Relaxed surfaces of AsSc3S2 (P-3m1)

Miller indices refer to the conventional cell with roughly a = 3.8 Å, c = 9.2 Å. A slab's termination, or an adsorbate's site, needn't be the most stable one. Unless it was free, the lattice is the bulk crystal's, which may come from another functional.

A (01-12) slab (5 As, 10 S and 15 Sc atoms), relaxed in r2SCAN:
30
Lattice="3.7511 0 0 0 11.2374 0 0 0 25.5519" pbc="T T F"
As 0 11.213 7.24
S 0 3.821 7.375
S 0 7.462 7.39
Sc 1.876 1.871 7.551
Sc 1.876 5.668 7.702
Sc 1.876 9.331 7.656
As 1.876 1.876 10.126
Sc 0 3.804 10.084
Sc 0 7.502 10.063
Sc 0 11.199 10.051
S 1.876 5.67 10.176
S 1.876 9.345 10.18
Sc 1.876 1.846 12.787
As 0 3.756 12.776
Sc 1.876 5.667 12.765
S 0 7.542 12.773
Sc 1.876 9.375 12.776
S 0 11.208 12.779
S 1.876 1.842 15.376
As 1.876 5.637 15.426
S 1.876 9.405 15.372
Sc 0 0.01 15.488
Sc 0 3.709 15.468
Sc 0 7.551 15.501
Sc 1.876 1.845 17.85
Sc 1.876 9.419 17.896
Sc 1.876 5.642 18.001
S 0 0.051 18.162
S 0 3.692 18.176
As 0 7.537 18.311
